Relaxed structures from a DFT study of N on O's site in amorphous InGaZnO4 of low density (5.53 g/cm³)

They can include metastable forms and reference structures, such as a clean host or a free molecule. Learned potentials proposed many of the starting structures, and made any amorphous part.

A periodic cell (24 Ga, 24 In, 1 N, 95 O and 24 Zn atoms, charge +1), relaxed in r2SCAN:
168
Lattice="12.9385 0 0 0 12.9385 0 0 0 12.9385" pbc="T T T"
O 4.761 5.055 0.013
O 9.244 11.555 0.011
O 10.338 4.238 0.117
O 0.936 8.127 0.279
Ga 7.46 11.124 0.316
O 3.956 9.95 0.413
O 9.456 7.323 0.47
Ga 3.077 0.593 0.595
Ga 9.432 0.327 0.832
O 5.649 2.12 0.763
O 2.128 5.299 0.814
O 1.275 0.063 0.904
O 7.418 5.001 0.894
Zn 0.596 1.821 0.989
O 2.719 2.404 1.185
O 11.273 0.146 1.335
O 12.761 3.489 1.318
O 5.571 7.671 1.283
In 12.773 11.462 1.396
Zn 10.557 8.391 1.542
Zn 6.113 3.753 1.634
In 4.013 6.274 1.568
O 1.636 10.228 1.642
O 4.283 12.635 1.586
O 7.776 12.87 1.713
O 7.005 10.31 1.929
In 10.801 3.557 2.045
Ga 0.812 4.853 2.094
O 11.76 9.627 2.145
In 8.442 6.253 2.2
In 3.585 10.801 2.323
In 5.883 0.825 2.428
In 0.995 8.245 2.366
O 12.823 6.403 2.504
O 9.695 1.877 2.554
Ga 6.255 8.805 2.629
O 4.573 4.493 2.785
Ga 3.22 3.149 2.868
O 2.89 7.405 2.885
O 9.197 4.527 3.087
O 10.159 7.249 3.237
Zn 10.952 0.324 3.284
O 6.815 2.698 3.296
Zn 7.879 11.585 3.276
O 1.694 3.98 3.489
O 7.325 7.508 3.461
O 4.236 1.834 3.635
Ga 8.597 2.88 3.716
O 4.845 9.523 3.701
O 12.516 11.753 3.657
O 11.79 4.274 3.781
Ga 11.52 6.11 3.85
Ga 12.002 10.008 3.984
O 3.334 11.789 4.144
O 6.343 12.597 4.163
O 0.493 8.885 4.257
Zn 3.887 7.829 4.447
O 9.597 12.419 4.414
Zn 9.057 8.406 4.517
Ga 3.224 0.613 4.63
O 1.502 1.261 4.63
O 8.05 10.101 4.568
In 0.217 2.96 4.742
In 5.585 3.734 4.705
O 11.734 1.356 4.864
Zn 5.028 11.214 4.924
O 10.719 9.692 5.25
O 7.178 4.882 5.391
Zn 6.909 6.786 5.407
O 8.783 2.345 5.494
In 0.194 12.723 5.486
O 11.994 6.528 5.575
Ga 9.242 11.007 5.62
O 3.767 3.797 5.67
Zn 0.649 7.669 5.725
O 5.07 7.107 5.793
In 6.798 0.68 5.945
O 2.521 7.119 6.086
In 10.122 0.826 6.168
O 8.514 7.491 6.151
Zn 2.79 5.253 6.251
N 3.938 0.648 6.398
O 6.188 2.56 6.473
O 12.777 3.876 6.58
O 1.536 11.537 6.564
O 5.023 12.554 6.564
O 8.381 12.545 6.73
O 11.443 11.96 6.762
In 8.088 3.811 6.945
Ga 11.703 5.362 6.964
O 0.347 8.881 7.215
Ga 4.056 7.589 7.279
O 4.284 9.469 7.287
In 11.454 9.876 7.35
In 4.203 2.651 7.409
O 9.195 10.15 7.4
O 0.531 0.947 7.455
O 10.078 4.79 7.633
In 2.144 9.932 7.593
Ga 8.848 8.303 7.707
In 2.439 0.064 7.806
Zn 12.427 2.55 7.911
O 2.572 4.39 8.003
O 10.808 1.452 8.089
O 10.659 8.037 8.191
Zn 8.112 11.436 8.334
O 12.741 5.98 8.386
O 8.1 2.39 8.62
O 2.432 8.172 8.722
In 12.165 12.694 8.713
Zn 0.551 7.698 8.789
O 7.677 4.993 8.87
O 4.612 6.646 8.878
Ga 4.793 10.353 8.892
O 3.176 1.589 9.013
Ga 1.102 4.854 8.998
O 3.171 11.333 8.982
O 6.246 11.421 9.035
O 5.173 3.611 9.054
O 7.742 8.091 9.129
O 12.305 10.641 9.209
Zn 6.544 6.577 9.278
Ga 9.493 4.996 9.396
O 0.207 3.357 9.645
Ga 6.835 3.209 9.678
Zn 3.733 4.743 9.655
In 9.521 1.405 9.837
Ga 10.911 7.987 10.003
O 8.525 12.413 9.965
Ga 3.526 7.712 10.116
O 0.907 12.932 10.108
O 2.106 5.882 10.241
O 4.743 9.138 10.269
O 10.065 3.507 10.427
O 11 0.061 10.513
O 6.257 1.407 10.499
In 1.63 1.941 10.486
O 12.672 8.207 10.515
Ga 6.734 12.495 10.454
Zn 4.398 1.803 10.6
O 9.877 6.473 10.551
Zn 2.504 11.893 10.784
O 10.005 9.345 10.865
Ga 12.897 10.052 10.88
O 3.14 3.326 11.05
In 8.299 8.201 11.239
Zn 10.056 11.331 11.228
O 1.767 10.194 11.279
O 7.155 3.913 11.373
O 6.557 6.909 11.352
In 11.893 3.626 11.555
Zn 12.524 0.049 11.739
O 3.19 0.551 11.686
O 12.4 5.589 11.88
O 0.063 1.938 11.994
O 3.281 7.652 11.956
In 1.317 6.464 12.088
O 7.151 9.601 12.169
O 12.211 11.114 12.238
O 6.416 12.286 12.223
Zn 8.79 3.457 12.285
Ga 6.439 5.355 12.3
In 5.299 8.703 12.338
O 8.845 1.51 12.377
Zn 6.853 1.286 12.519
Zn 10.642 6.123 12.465
Ga 2.29 9.366 12.838
Zn 3.296 3.799 12.86

A periodic cell (24 Ga, 24 In, 1 N, 95 O and 24 Zn atoms, charge +1), relaxed in HSE06:
168
Lattice="12.9385 0 0 0 12.9385 0 0 0 12.9385" pbc="T T T"
O 4.763 5.062 0.006
O 10.353 4.219 0.105
O 0.956 8.102 0.299
Ga 7.447 11.097 0.292
O 3.937 9.949 0.412
O 9.507 7.291 0.518
Ga 3.067 0.582 0.599
Ga 9.425 0.296 0.819
O 5.682 2.122 0.787
O 2.137 5.286 0.827
O 1.269 0.064 0.92
O 7.402 5.035 0.912
Zn 0.616 1.838 0.973
O 2.732 2.396 1.185
O 11.245 0.111 1.345
O 12.765 3.489 1.345
O 5.538 7.675 1.275
In 12.771 11.462 1.4
In 4.026 6.25 1.58
Zn 10.595 8.378 1.573
O 1.634 10.22 1.647
O 4.286 12.639 1.583
Zn 6.149 3.751 1.661
O 7.782 12.877 1.718
O 7.016 10.301 1.909
In 10.804 3.569 2.042
Ga 0.821 4.845 2.112
In 8.477 6.263 2.19
O 11.771 9.647 2.157
In 3.573 10.814 2.308
In 5.887 0.827 2.432
In 1.027 8.234 2.378
O 12.855 6.402 2.527
O 9.724 1.902 2.585
Ga 6.256 8.802 2.602
O 4.582 4.481 2.792
Ga 3.231 3.142 2.864
O 2.905 7.38 2.888
O 9.201 4.536 3.073
Zn 10.958 0.335 3.289
O 6.832 2.695 3.324
O 10.186 7.246 3.265
Zn 7.883 11.58 3.258
O 7.336 7.511 3.425
O 1.703 3.955 3.494
O 4.236 1.831 3.643
Ga 8.618 2.894 3.73
O 4.847 9.539 3.665
O 12.538 11.758 3.672
O 11.8 4.279 3.775
Ga 11.547 6.112 3.864
Ga 12.033 10.013 3.989
O 3.337 11.806 4.124
O 6.353 12.6 4.152
O 0.509 8.874 4.254
Zn 3.905 7.851 4.43
O 9.613 12.438 4.433
Zn 9.079 8.412 4.512
O 8.088 10.112 4.546
Ga 3.219 0.618 4.64
O 1.503 1.265 4.671
In 0.21 2.957 4.739
In 5.596 3.72 4.718
O 11.751 1.351 4.879
Zn 5.027 11.228 4.889
O 10.748 9.711 5.255
O 7.162 4.873 5.421
Zn 6.926 6.78 5.37
O 8.82 2.378 5.507
In 0.198 12.719 5.498
O 12.024 6.511 5.587
Ga 9.267 11.014 5.607
O 3.812 3.809 5.714
Zn 0.663 7.679 5.741
O 5.098 7.163 5.772
In 6.801 0.668 5.928
O 2.542 7.112 6.119
O 8.517 7.502 6.132
In 10.128 0.835 6.16
Zn 2.786 5.237 6.296
N 3.952 0.636 6.403
O 6.207 2.532 6.468
O 5.025 12.568 6.536
O 12.77 3.865 6.571
O 1.543 11.531 6.572
O 8.38 12.566 6.718
O 11.449 11.963 6.772
In 8.093 3.806 6.951
Ga 11.709 5.35 6.969
O 0.334 8.893 7.221
Ga 4.079 7.601 7.253
O 4.25 9.47 7.312
In 4.231 2.624 7.41
In 11.449 9.889 7.352
O 9.183 10.165 7.381
O 0.541 0.925 7.478
O 10.077 4.798 7.636
In 2.124 9.934 7.621
Ga 8.84 8.32 7.678
In 2.451 0.059 7.792
Zn 12.451 2.539 7.905
O 2.542 4.375 8.026
O 10.817 1.449 8.073
O 10.638 8.069 8.192
Zn 8.085 11.452 8.305
O 12.739 5.978 8.39
O 8.099 2.404 8.634
In 12.166 12.692 8.713
O 4.584 6.662 8.85
Zn 0.507 7.713 8.808
O 2.371 8.213 8.778
O 7.674 4.987 8.862
Ga 4.777 10.353 8.907
O 3.169 1.581 9.005
O 5.174 3.605 9.046
Ga 1.09 4.864 9.025
O 3.162 11.343 8.987
O 6.229 11.422 9.04
O 7.703 8.088 9.072
O 12.287 10.652 9.215
Zn 6.521 6.554 9.255
Ga 9.486 4.996 9.393
O 0.207 3.353 9.648
Ga 6.829 3.21 9.691
Zn 3.711 4.71 9.653
In 9.53 1.407 9.793
O 8.515 12.432 9.935
Ga 10.867 8.008 10.003
O 0.886 0.003 10.126
Ga 3.508 7.715 10.104
O 2.105 5.872 10.263
O 4.736 9.131 10.269
O 10.073 3.505 10.415
Ga 6.734 12.509 10.441
O 10.985 0.068 10.493
O 6.245 1.41 10.505
In 1.621 1.936 10.478
O 9.856 6.481 10.539
O 12.613 8.232 10.528
Zn 4.379 1.774 10.599
O 9.932 9.355 10.835
Zn 2.479 11.892 10.783
Ga 12.877 10.065 10.886
O 3.128 3.303 11.055
In 8.225 8.228 11.149
Zn 10.021 11.343 11.2
O 6.551 6.891 11.328
O 1.738 10.201 11.299
O 7.17 3.92 11.376
In 11.896 3.63 11.542
Zn 12.497 0.06 11.735
O 3.179 0.54 11.695
O 12.416 5.578 11.873
O 3.272 7.658 11.942
O 0.057 1.951 11.991
In 1.331 6.442 12.113
O 7.11 9.572 12.167
O 12.201 11.124 12.245
O 6.424 12.274 12.205
Zn 8.816 3.428 12.256
Ga 6.448 5.356 12.308
In 5.26 8.693 12.34
O 8.843 1.495 12.391
Zn 10.64 6.111 12.443
Zn 6.858 1.264 12.532
Ga 2.276 9.361 12.839
Zn 3.313 3.793 12.858
O 9.218 11.541 12.926

A periodic cell (24 Ga, 24 In, 96 O and 24 Zn atoms), relaxed in r2SCAN:
168
Lattice="12.9385 0 0 0 12.9385 0 0 0 12.9385" pbc="T T T"
O 10.368 4.272 0.112
O 9.27 11.598 0.08
O 1.005 8.141 0.256
O 3.979 10.011 0.399
Ga 7.489 11.153 0.392
O 9.486 7.335 0.468
Ga 3.097 0.57 0.562
O 1.278 0.055 0.833
O 5.649 2.133 0.838
O 2.129 5.3 0.765
Ga 9.443 0.368 0.934
O 7.369 5.071 0.911
Zn 0.637 1.832 0.965
O 2.734 2.387 1.167
O 5.545 7.685 1.192
O 12.781 3.492 1.29
O 11.302 0.156 1.388
In 12.782 11.472 1.403
In 4.028 6.256 1.52
Zn 10.581 8.4 1.534
O 4.257 12.669 1.647
Zn 6.169 3.763 1.677
O 1.659 10.239 1.651
O 7.786 12.867 1.811
In 10.82 3.55 2.021
O 6.959 10.322 1.966
Ga 0.827 4.865 2.064
O 11.792 9.621 2.138
In 8.478 6.281 2.173
In 0.994 8.252 2.344
In 3.608 10.816 2.351
In 5.895 0.821 2.506
O 12.814 6.405 2.469
O 9.712 1.885 2.569
Ga 6.234 8.763 2.564
O 4.584 4.488 2.746
Ga 3.248 3.149 2.839
O 2.849 7.326 2.845
O 9.231 4.56 3.05
O 10.172 7.275 3.24
Zn 10.975 0.308 3.326
O 6.877 2.714 3.306
O 7.317 7.498 3.428
Zn 7.775 11.607 3.372
O 1.71 3.97 3.457
O 4.796 9.411 3.638
O 4.255 1.857 3.674
O 11.822 4.266 3.748
O 12.531 11.732 3.666
Ga 8.65 2.927 3.754
Ga 11.518 6.098 3.825
Ga 11.998 9.993 3.994
O 0.488 8.86 4.246
O 3.419 11.739 4.225
O 6.22 12.583 4.244
Zn 3.863 7.72 4.385
Zn 9.062 8.434 4.513
O 9.605 12.44 4.458
Ga 3.265 0.576 4.625
O 1.53 1.211 4.579
O 8.04 10.106 4.587
In 0.235 2.924 4.696
In 5.611 3.592 4.748
O 11.758 1.342 4.885
Zn 5.017 10.845 5.04
O 10.698 9.71 5.248
Zn 6.922 6.729 5.364
O 9.048 2.588 5.508
O 7.126 4.82 5.465
In 0.2 12.713 5.494
O 11.975 6.508 5.556
O 3.795 3.795 5.672
O 5.061 7.017 5.698
Zn 0.629 7.654 5.723
Ga 9.178 11.052 5.658
O 2.468 7.014 6.089
O 8.49 7.506 6.131
In 6.31 0.295 6.249
In 10.05 0.863 6.16
Zn 2.672 5.15 6.219
O 3.941 0.827 6.354
O 6.194 2.379 6.522
O 12.843 3.882 6.533
O 1.603 11.549 6.521
O 8.324 12.618 6.744
O 5.568 11.354 6.778
O 11.473 11.975 6.783
Ga 11.713 5.33 6.938
In 8.099 3.757 6.977
Ga 4.044 7.463 7.175
O 0.305 8.876 7.187
O 4.095 9.294 7.191
In 11.436 9.906 7.342
O 0.602 0.956 7.448
In 4.207 2.747 7.45
O 9.184 10.196 7.418
In 2.099 9.918 7.62
In 2.526 0.07 7.719
O 10.106 4.789 7.651
Ga 8.833 8.34 7.677
Zn 12.455 2.544 7.849
O 2.583 4.343 8.01
O 10.842 1.46 8.063
O 10.639 8.075 8.195
O 12.75 5.952 8.358
Zn 8.111 11.523 8.366
Ga 4.962 10.525 8.464
O 8.127 2.42 8.68
In 12.217 12.711 8.708
O 4.579 6.684 8.838
Zn 0.452 7.693 8.791
O 7.696 5.019 8.874
O 2.267 8.236 8.855
O 3.257 11.363 8.857
O 3.284 1.546 8.971
Ga 1.1 4.825 8.992
O 5.205 3.695 9.084
O 7.727 8.105 9.091
Zn 6.529 6.587 9.244
O 12.356 10.653 9.193
O 6.341 11.505 9.204
Ga 9.511 5.029 9.399
O 0.208 3.315 9.605
Ga 6.856 3.248 9.725
Zn 3.741 4.797 9.706
In 9.599 1.442 9.821
Ga 3.625 7.966 10.001
Ga 10.871 8.054 10.013
O 8.616 12.474 10.039
O 4.859 9.318 10.064
O 0.979 12.918 10.091
O 2.083 5.764 10.259
In 1.672 1.929 10.419
O 10.1 3.538 10.439
O 11.091 0.122 10.525
O 12.625 8.234 10.547
O 6.315 1.467 10.577
Zn 4.445 1.771 10.626
O 9.869 6.516 10.551
Ga 6.828 12.55 10.579
Zn 2.631 11.865 10.675
O 9.965 9.417 10.854
Ga 12.924 10.074 10.872
O 3.175 3.266 11.036
In 8.261 8.264 11.183
O 6.548 6.955 11.312
O 1.786 10.249 11.276
Zn 10.084 11.411 11.283
O 7.198 3.981 11.398
In 11.946 3.641 11.556
Zn 12.639 0.046 11.734
O 3.261 0.502 11.663
O 3.329 7.765 11.827
O 12.426 5.613 11.861
O 0.137 1.96 11.97
In 1.356 6.505 12.028
In 5.294 8.798 12.238
O 7.173 9.644 12.21
O 12.215 11.123 12.234
Zn 8.833 3.483 12.268
Ga 6.43 5.416 12.297
O 6.461 12.35 12.333
Zn 10.67 6.152 12.438
O 8.866 1.554 12.488
Zn 6.889 1.352 12.608
Zn 3.291 3.794 12.835
O 4.72 5.096 12.84
Ga 2.324 9.412 12.821

A periodic cell (24 Ga, 24 In, 1 N, 95 O and 24 Zn atoms, net moment 1 μB), relaxed in r2SCAN:
168
Lattice="12.9385 0 0 0 12.9385 0 0 0 12.9385" pbc="T T T"
O 9.203 11.626 0.047
O 10.43 4.239 0.099
O 4.825 5.001 0.09
O 1.043 8.075 0.29
Ga 7.426 11.156 0.373
O 4.01 9.877 0.477
Ga 3.096 0.534 0.625
O 9.691 7.216 0.593
O 5.63 2.111 0.816
O 7.465 5.015 0.849
O 1.284 0.025 0.885
Ga 9.428 0.376 0.946
O 2.198 5.233 0.855
Zn 0.635 1.795 0.996
O 2.743 2.342 1.234
O 11.297 0.104 1.386
O 12.82 3.457 1.355
O 5.593 7.549 1.386
In 12.796 11.439 1.399
Zn 6.179 3.759 1.634
Zn 10.76 8.287 1.606
In 4.053 6.149 1.683
O 1.679 10.212 1.668
O 4.287 12.608 1.652
O 7.752 12.855 1.8
In 10.842 3.542 2.025
O 6.919 10.32 1.956
Ga 0.86 4.824 2.128
In 8.566 6.249 2.13
O 11.898 9.581 2.186
In 1.033 8.232 2.387
In 3.643 10.754 2.369
In 5.892 0.808 2.507
O 9.729 1.851 2.545
O 12.884 6.377 2.531
Ga 6.31 8.752 2.65
Ga 3.246 3.077 2.914
O 4.609 4.407 2.853
O 2.874 7.308 2.912
O 9.239 4.514 3.033
Zn 11.027 0.29 3.319
O 6.871 2.681 3.294
O 10.265 7.221 3.3
Zn 7.776 11.583 3.345
O 7.437 7.486 3.414
O 1.742 3.946 3.532
O 4.269 1.779 3.695
Ga 8.649 2.89 3.721
O 4.864 9.406 3.699
O 12.577 11.724 3.692
O 11.838 4.23 3.78
Ga 11.587 6.063 3.886
Ga 12.106 9.975 4.035
O 3.386 11.658 4.231
O 6.223 12.524 4.25
O 0.589 8.848 4.313
Zn 3.897 7.752 4.416
Zn 9.153 8.405 4.442
O 9.633 12.446 4.438
O 8.117 10.073 4.523
O 1.564 1.175 4.605
Ga 3.284 0.491 4.651
In 0.257 2.893 4.728
In 5.621 3.589 4.761
O 11.791 1.313 4.89
Zn 5.019 10.882 5.061
Zn 6.995 6.72 5.307
O 10.773 9.701 5.254
O 7.147 4.822 5.426
O 9.06 2.576 5.476
In 0.233 12.683 5.53
O 12.063 6.489 5.599
Ga 9.278 11.019 5.576
O 3.796 3.711 5.731
O 5.156 7.1 5.69
Zn 0.712 7.636 5.797
O 8.621 7.414 6.019
In 10.073 0.873 6.143
O 2.529 6.939 6.149
In 6.346 0.361 6.205
Zn 2.635 5.058 6.288
N 4.063 0.717 6.389
O 6.249 2.444 6.539
O 12.923 3.891 6.555
O 1.573 11.507 6.642
O 8.316 12.668 6.698
O 5.497 11.417 6.849
O 11.46 11.956 6.803
In 8.146 3.786 6.942
Ga 11.767 5.324 6.974
Ga 4.108 7.449 7.145
O 0.266 8.769 7.285
O 3.943 9.267 7.302
O 9.176 10.205 7.326
In 11.443 9.876 7.382
O 0.63 0.957 7.45
In 4.273 2.726 7.53
Ga 8.824 8.331 7.522
O 10.146 4.766 7.633
In 2.545 0.07 7.771
Zn 12.516 2.555 7.868
In 1.954 9.915 7.855
O 10.888 1.482 8.03
O 2.585 4.289 8.078
O 10.535 8.104 8.246
Zn 8.273 11.618 8.301
O 12.772 5.947 8.412
Ga 4.914 10.505 8.45
O 8.149 2.433 8.636
O 7.435 8.105 8.68
In 12.25 12.716 8.699
O 4.5 6.686 8.819
O 7.737 5.023 8.852
O 3.297 1.557 9.042
Zn 0.243 7.712 9.017
O 3.3 11.388 8.967
O 5.247 3.774 9.079
Ga 1.119 4.836 9.054
O 12.541 10.665 9.151
Zn 6.497 6.483 9.28
O 2.044 8.404 9.271
O 6.544 11.193 9.304
Ga 9.561 5.05 9.383
O 0.229 3.306 9.639
Ga 6.896 3.275 9.685
Zn 3.754 4.789 9.737
In 9.655 1.524 9.777
Ga 3.635 7.954 10.012
O 4.988 9.246 9.998
O 8.606 12.605 9.95
O 0.983 0.007 10.115
Ga 10.44 8.194 10.105
O 2.13 5.753 10.306
In 7.308 9.35 10.297
O 10.124 3.543 10.425
O 11.08 0.116 10.482
O 6.287 1.466 10.479
In 1.688 1.945 10.478
O 9.901 6.461 10.532
O 9.441 9.701 10.456
Ga 6.845 12.617 10.495
O 12.217 8.365 10.646
Zn 4.441 1.753 10.711
Zn 2.594 11.88 10.751
Ga 12.886 10.084 10.905
O 3.214 3.271 11.103
O 6.308 6.913 11.242
Zn 10.013 11.466 11.257
O 7.195 3.949 11.381
O 1.721 10.31 11.415
In 11.954 3.63 11.562
Zn 12.592 0.052 11.731
O 3.251 0.506 11.727
O 3.362 7.74 11.85
O 12.52 5.577 11.861
O 0.13 1.94 12.006
In 1.457 6.41 12.124
O 12.125 11.143 12.232
O 6.466 12.37 12.244
Zn 8.82 3.53 12.331
Ga 6.461 5.418 12.268
Zn 10.731 6.159 12.348
O 7.027 9.613 12.27
O 8.854 1.583 12.518
In 5.3 8.509 12.47
Zn 6.9 1.353 12.597
Zn 3.394 3.715 12.918
Ga 2.335 9.372 12.859

A periodic cell (24 Ga, 24 In, 1 N, 95 O and 24 Zn atoms, net moment 1 μB), relaxed in HSE06:
168
Lattice="12.9385 0 0 0 12.9385 0 0 0 12.9385" pbc="T T T"
O 9.186 11.609 0.036
O 10.434 4.223 0.094
O 4.815 4.991 0.104
O 1.077 8.057 0.296
Ga 7.419 11.124 0.355
O 4.012 9.854 0.487
Ga 3.09 0.521 0.619
O 9.707 7.2 0.612
O 5.65 2.099 0.849
O 1.276 0.026 0.887
O 7.44 5.03 0.878
O 2.192 5.226 0.861
Ga 9.417 0.343 0.954
Zn 0.661 1.814 0.975
O 2.749 2.332 1.23
O 11.266 0.064 1.407
O 12.811 3.452 1.37
O 5.571 7.533 1.4
In 12.795 11.439 1.398
Zn 10.769 8.281 1.626
O 4.282 12.601 1.649
Zn 6.187 3.748 1.664
In 4.052 6.121 1.702
O 1.68 10.206 1.659
O 7.747 12.846 1.814
O 6.936 10.289 1.939
In 10.836 3.541 2.023
Ga 0.854 4.814 2.135
In 8.574 6.245 2.129
O 11.909 9.588 2.186
In 1.061 8.224 2.384
In 3.635 10.753 2.357
In 5.885 0.8 2.519
O 12.905 6.378 2.542
O 9.743 1.863 2.57
Ga 6.306 8.738 2.645
Ga 3.247 3.065 2.912
O 4.605 4.391 2.868
O 2.886 7.291 2.912
O 9.238 4.511 3.024
Zn 11.028 0.292 3.332
O 6.873 2.674 3.328
O 10.276 7.211 3.307
Zn 7.756 11.562 3.337
O 7.441 7.476 3.402
O 1.736 3.92 3.526
O 4.253 1.763 3.694
Ga 8.656 2.894 3.732
O 4.866 9.413 3.683
O 12.591 11.724 3.702
O 11.845 4.235 3.765
Ga 11.605 6.064 3.888
Ga 12.138 9.974 4.029
O 3.378 11.656 4.213
O 6.216 12.522 4.248
O 0.608 8.836 4.298
Zn 3.899 7.771 4.415
Zn 9.156 8.385 4.444
O 8.166 10.074 4.5
O 9.648 12.457 4.471
Ga 3.262 0.482 4.641
O 1.55 1.176 4.63
In 0.243 2.892 4.726
In 5.625 3.576 4.782
O 11.792 1.316 4.905
Zn 5.002 10.891 5.058
Zn 6.993 6.712 5.309
O 10.814 9.701 5.256
O 9.066 2.599 5.488
O 7.128 4.815 5.463
In 0.22 12.686 5.538
O 12.073 6.477 5.601
Ga 9.335 10.998 5.551
O 5.158 7.117 5.688
O 3.818 3.712 5.757
Zn 0.712 7.64 5.801
O 8.604 7.435 6.031
In 10.059 0.885 6.139
In 6.344 0.359 6.194
O 2.537 6.94 6.154
Zn 2.65 5.059 6.304
N 4.043 0.716 6.38
O 6.239 2.425 6.546
O 12.908 3.883 6.545
O 1.564 11.515 6.641
O 8.3 12.729 6.71
O 5.498 11.433 6.842
O 11.466 11.953 6.811
In 8.143 3.785 6.954
Ga 11.771 5.323 6.98
Ga 4.112 7.462 7.14
O 0.273 8.791 7.281
O 3.944 9.282 7.267
O 9.178 10.228 7.303
In 11.455 9.888 7.387
O 0.625 0.945 7.468
In 4.284 2.723 7.539
Ga 8.823 8.36 7.521
O 10.148 4.778 7.643
In 2.535 0.074 7.761
In 1.974 9.915 7.819
Zn 12.524 2.551 7.865
O 10.889 1.479 8.013
O 2.578 4.298 8.09
O 10.531 8.141 8.244
Zn 8.26 11.642 8.273
O 12.787 5.959 8.402
Ga 4.913 10.525 8.425
O 8.147 2.459 8.649
O 7.461 8.115 8.701
In 12.246 12.714 8.698
O 4.501 6.701 8.81
O 7.734 5.027 8.862
O 3.292 11.397 8.944
O 3.286 1.558 9.026
Zn 0.251 7.732 9.014
O 5.242 3.758 9.095
Ga 1.117 4.846 9.065
O 2.06 8.42 9.242
O 12.505 10.679 9.165
Zn 6.506 6.504 9.297
O 6.546 11.22 9.296
Ga 9.554 5.05 9.386
O 0.231 3.313 9.636
In 9.664 1.528 9.736
Ga 6.894 3.285 9.703
Zn 3.747 4.794 9.732
O 5.001 9.263 9.938
O 8.609 12.628 9.934
Ga 3.646 7.981 9.993
O 0.976 0.02 10.117
Ga 10.429 8.21 10.099
O 2.122 5.756 10.321
In 7.287 9.386 10.281
O 10.131 3.534 10.42
O 11.075 0.132 10.467
O 6.282 1.472 10.495
In 1.681 1.949 10.464
O 9.914 6.467 10.518
O 9.42 9.705 10.456
Ga 6.857 12.635 10.487
O 12.207 8.382 10.638
Zn 4.426 1.744 10.696
Zn 2.583 11.879 10.734
Ga 12.878 10.096 10.907
O 3.194 3.26 11.1
Zn 9.994 11.482 11.24
O 6.279 6.889 11.261
O 7.209 3.957 11.393
O 1.714 10.308 11.414
In 11.953 3.634 11.555
Zn 12.585 0.063 11.72
O 3.251 0.495 11.727
O 3.373 7.767 11.821
O 12.524 5.565 11.871
O 0.129 1.956 11.995
In 1.456 6.396 12.134
O 6.997 9.593 12.249
O 12.134 11.156 12.236
O 6.479 12.348 12.228
Zn 8.837 3.491 12.316
Ga 6.453 5.402 12.29
Zn 10.719 6.146 12.337
In 5.297 8.476 12.489
Zn 6.895 1.317 12.621
O 8.843 1.565 12.558
Ga 2.344 9.366 12.845
Zn 3.382 3.713 12.911
